Relaxed crystal structures

Bi2O3 (P63mc), relaxed in r2SCAN+rVV10:
{"group": "P6_3mc", "cell": {"a": 7.642, "c": 5.914}, "sites": [["Bi", "6c", 0.1758, 0.8242, 0.14], ["Bi", "2b", "1/3", "2/3", 0.6378], ["O", "6c", 0.1268, 0.8732, 0.5302], ["O", "6c", 0.5382, 0.4618, 0.3558]]}

Bi2O3 (P-3m1), relaxed in PBEsol:
{"group": "P-3m1", "cell": {"a": 3.848, "c": 5.911}, "sites": [["Bi", "2d", "1/3", "2/3", 0.2425], ["O", "2d", "1/3", "2/3", 0.6319], ["O", "1a", 0, 0, 0]]}

Bi4O5Se (P2/c), relaxed in r2SCAN+rVV10:
{"group": "P2/c", "cell": {"a": 11.556, "b": 5.512, "c": 5.56, "beta": 97.51}, "sites": [["Bi", "4g", 0.1214, 0.2236, 0.0871], ["Bi", "4g", 0.3439, 0.2713, 0.6707], ["O", "2e", 0, 0.8807, 0.25], ["O", "4g", 0.2304, 0.0141, 0.4143], ["O", "4g", 0.2368, 0.4848, 0.9097], ["Se", "2f", 0.5, 0.26, 0.25]]}

Bi4O5Se (C2/c), relaxed in r2SCAN+rVV10:
{"group": "C2/c", "cell": {"a": 22.992, "b": 5.504, "c": 5.559, "beta": 83.5}, "sites": [["Bi", "8f", 0.0607, 0.2269, 0.0252], ["Bi", "8f", 0.172, 0.2667, 0.4981], ["O", "4e", 0, 0.873, 0.25], ["O", "8f", 0.1156, 0.0124, 0.2989], ["O", "8f", 0.1181, 0.4855, 0.7913], ["Se", "4c", 0.25, 0.25, 0]]}

Bi4O5Se (C2/m), relaxed in PBEsol:
{"group": "C2/m", "cell": {"a": 23.369, "b": 3.889, "c": 7.803, "beta": 96.94}, "sites": [["Bi", "4i", 0.8122, 0, 0.9382], ["Bi", "4i", 0.8156, 0, 0.412], ["Bi", "4i", 0.4275, 0, 0.2204], ["Bi", "4i", 0.42, 0, 0.7232], ["O", "4i", 0.7511, 0, 0.1632], ["O", "4i", 0.3729, 0, 0.9611], ["O", "4i", 0.3629, 0, 0.4391], ["O", "4i", 0.8722, 0, 0.2106], ["O", "4i", 0.8679, 0, 0.6928], ["Se", "2a", 0, 0, 0], ["Se", "2c", 0, 0, 0.5]]}

Bi4O5Se (P-1), relaxed in r2SCAN+rVV10:
{"group": "P-1", "cell": {"a": 11.497, "b": 3.943, "c": 7.797, "alpha": 90.89, "beta": 94.79, "gamma": 84.75}, "sites": [["Bi", "2i", 0.6202, 0.2017, 0.9436], ["Bi", "2i", 0.6262, 0.1777, 0.4122], ["Bi", "2i", 0.8525, 0.5914, 0.2167], ["Bi", "2i", 0.8339, 0.6103, 0.7147], ["O", "2i", 0.5232, 0.4602, 0.1906], ["O", "2i", 0.7384, 0.5942, 0.9637], ["O", "2i", 0.7265, 0.6112, 0.4532], ["O", "2i", 0.7447, 0.0963, 0.2176], ["O", "2i", 0.7271, 0.1165, 0.7023], ["Se", "1a", 0, 0, 0], ["Se", "1b", 0, 0, 0.5]]}

Bi4O5Se (P-1), relaxed in PBEsol:
{"group": "P-1", "cell": {"a": 11.941, "b": 3.938, "c": 7.741, "alpha": 90.47, "beta": 76.01, "gamma": 83.78}, "sites": [["Bi", "2i", 0.6197, 0.2034, 0.8875], ["Bi", "2i", 0.6312, 0.1708, 0.3578], ["Bi", "2i", 0.8513, 0.5746, 0.0417], ["Bi", "2i", 0.8402, 0.5854, 0.5537], ["O", "2i", 0.5204, 0.4316, 0.1774], ["O", "2i", 0.7386, 0.5932, 0.8461], ["O", "2i", 0.7283, 0.6118, 0.3403], ["O", "2i", 0.7457, 0.0968, 0.0966], ["O", "2i", 0.7334, 0.1154, 0.5859], ["Se", "2i", 0.0055, 0.0034, 0.2507]]}

Bi8O9Se3 (Imm2), relaxed in PBEsol:
{"group": "Imm2", "cell": {"a": 11.014, "b": 12.032, "c": 5.529}, "sites": [["Bi", "4d", 0, 0.133, 0], ["Bi", "4d", 0, 0.353, 0.4754], ["Bi", "8e", 0.2428, 0.3503, 0.9608], ["O", "2a", 0, 0, 0.2847], ["O", "8e", 0.1229, 0.2457, 0.2075], ["O", "8e", 0.1294, 0.2516, 0.6988], ["Se", "2b", 0, 0.5, 0.9392], ["Se", "4c", 0.2509, 0, 0.9365]]}

Bi2O3 (Pbcn), relaxed in PBEsol:
{"group": "Pbcn", "cell": {"a": 12.018, "b": 5.181, "c": 5.526}, "sites": [["Bi", "8d", 0.1247, 0.21, 0.0508], ["O", "8d", 0.1995, 0.1262, 0.4129], ["O", "4c", 0, 0.949, 0.25]]}

Bi4O5Se (Cmme), relaxed in r2SCAN+rVV10:
{"group": "Cmme", "cell": {"a": 5.559, "b": 23.448, "c": 5.527}, "sites": [["Bi", "8m", 0, 0.0631, 0.2154], ["Bi", "8m", 0, 0.1734, 0.7196], ["O", "4a", 0.25, 0, 0], ["O", "8j", 0.25, 0.1157, 0], ["O", "8k", 0.25, 0.1219, 0.5], ["Se", "4g", 0, 0.25, 0.2701]]}

Bi4O5Se (C2/m), relaxed in r2SCAN+rVV10:
{"group": "C2/m", "cell": {"a": 23.413, "b": 3.892, "c": 7.786, "beta": 96.87}, "sites": [["Bi", "4i", 0.185, 0, 0.0864], ["Bi", "4i", 0.188, 0, 0.5609], ["Bi", "4i", 0.4195, 0, 0.2236], ["Bi", "4i", 0.4264, 0, 0.7209], ["O", "4i", 0.1286, 0, 0.288], ["O", "4i", 0.1317, 0, 0.8082], ["O", "4i", 0.2485, 0, 0.3385], ["O", "4i", 0.3616, 0, 0.9386], ["O", "4i", 0.3725, 0, 0.4616], ["Se", "2a", 0, 0, 0], ["Se", "2c", 0, 0, 0.5]]}
